Relaxed structures: Cmc21 Si2N2O(110) on R-3c IrF3(01-12)

1 cell of Si2N2O(110) on 1 of IrF3(01-12), with [001] along [2-1-10]; the film is strained by +2.4% and +0.8% in the plane and −1.3% along its normal. The learned potential PET-MAD placed the film on the substrate, for up to three pairs of terminations. DFT then relaxed up to 6 Å on each side of the interface, with the rest of the substrate held and the rest of the film rigid, and the same atoms of each slab alone.

The strained slab of Cmc21 Si2N2O(110) alone (16 N, 8 O and 16 Si atoms), relaxed in r2SCAN+rVV10:
40
Lattice="4.8882 0 0 0 5.3411 0 0 0 30.24" pbc="T T F"
N 4.169 4.856 6.676
Si 2.672 4.484 7.102
O 2.112 2.988 7.219
N 1.711 0.346 7.783
Si 0.01 0.095 8.055
Si 2.483 1.802 8.321
N 4.171 1.607 8.616
O 4.755 4.298 9.258
Si 0.047 2.739 9.706
N 1.726 2.311 9.782
N 4.168 2.575 11.243
Si 2.495 2.175 11.324
O 2.258 0.651 11.851
N 1.731 3.318 12.389
Si 0.047 3.073 12.711
Si 2.49 4.783 12.923
N 4.173 4.536 13.248
O 4.702 1.865 13.784
Si 0.047 0.337 14.314
N 1.723 5.278 14.392
N 4.168 0.192 15.85
Si 2.492 5.133 15.928
O 2.258 3.607 16.459
N 1.731 0.933 16.997
Si 0.047 0.688 17.318
Si 2.49 2.398 17.531
N 4.173 2.151 17.856
O 4.702 4.821 18.392
Si 0.048 3.295 18.917
N 1.722 2.901 18.995
Si 2.49 2.738 20.531
N 4.167 3.157 20.455
O 2.297 1.183 20.988
N 1.727 3.873 21.615
Si 0.039 3.672 21.914
Si 2.454 0.035 22.182
N 4.154 5.13 22.443
O 4.563 2.482 23.015
Si 0.231 0.983 23.127
N 1.725 0.608 23.568
